Relaxed crystal structures

NbMoC (Fdd2), relaxed in r2SCAN+rVV10:
{"group": "Fdd2", "cell": {"a": 9.598, "b": 10.741, "c": 6.082}, "sites": [["Nb", "16b", 0.1205, 0.0793, 0], ["Mo", "16b", 0.1199, 0.076, 0.4935], ["C", "16b", 0.0009, 0.2447, 0.4966]]}

TiTaMo (C2/m), relaxed in r2SCAN+rVV10:
{"group": "C2/m", "cell": {"a": 9.716, "b": 4.474, "c": 5.567, "beta": 124.73}, "sites": [["Ti", "4i", 0.0191, 0, 0.2651], ["Ta", "4i", 0.3258, 0, 0.8976], ["Mo", "4i", 0.34, 0, 0.4149]]}

TiTa2Mo (Immm), relaxed in r2SCAN+rVV10:
{"group": "Immm", "cell": {"a": 3.238, "b": 4.607, "c": 9.096}, "sites": [["Ti", "2a", 0, 0, 0], ["Ta", "4j", 0.5, 0, 0.2639], ["Mo", "2c", 0.5, 0.5, 0]]}

TiTa2Mo (F-43m), relaxed in r2SCAN+rVV10:
{"group": "F-43m", "cell": {"a": 6.455}, "sites": [["Mo", "4a", 0, 0, 0], ["Ta", "4b", 0.5, 0.5, 0.5], ["Ti", "4c", 0.25, 0.25, 0.25], ["Ta", "4d", 0.75, 0.75, 0.75]]}

HfNb2Mo (Immm), relaxed in r2SCAN+rVV10:
{"group": "Immm", "cell": {"a": 3.284, "b": 4.699, "c": 9.367}, "sites": [["Hf", "2a", 0, 0, 0], ["Nb", "4j", 0.5, 0, 0.2674], ["Mo", "2c", 0.5, 0.5, 0]]}

MoC (P-6m2), relaxed in r2SCAN+rVV10:
{"group": "P-6m2", "cell": {"a": 2.906, "c": 2.815}, "sites": [["Mo", "1a", 0, 0, 0], ["C", "1d", "1/3", "2/3", 0.5]]}

Ti2VMo2 (R-3m), relaxed in r2SCAN+rVV10:
{"group": "R-3m", "cell": {"a": 4.409, "c": 13.61}, "sites": [["Ti", "6c", 0, 0, 0.2075], ["V", "3a", 0, 0, 0], ["Mo", "6c", 0, 0, 0.4046]]}

Ti2VMo2 (I4/mmm), relaxed in r2SCAN+rVV10:
{"group": "I4/mmm", "cell": {"a": 3.119, "c": 15.882}, "sites": [["V", "2a", 0, 0, 0], ["Ti", "4e", 0, 0, 0.1906], ["Mo", "4e", 0, 0, 0.4052]]}

TiTaMo (I4mm), relaxed in r2SCAN+rVV10:
{"group": "I4mm", "cell": {"a": 3.217, "c": 9.612}, "sites": [["Mo", "2a", 0, 0, 0], ["Ti", "2a", 0, 0, 0.3418], ["Ta", "2a", 0, 0, 0.654]]}

TiTaMo (Cm), no spin, relaxed in r2SCAN+rVV10:
{"group": "Cm", "cell": {"a": 10.03, "b": 3.216, "c": 3.209, "beta": 106.05}, "sites": [["Ti", "2a", 0, 0, 0], ["Ta", "2a", 0.3126, 0, 0.3339], ["Mo", "2a", 0.6578, 0, 0.6662]]}
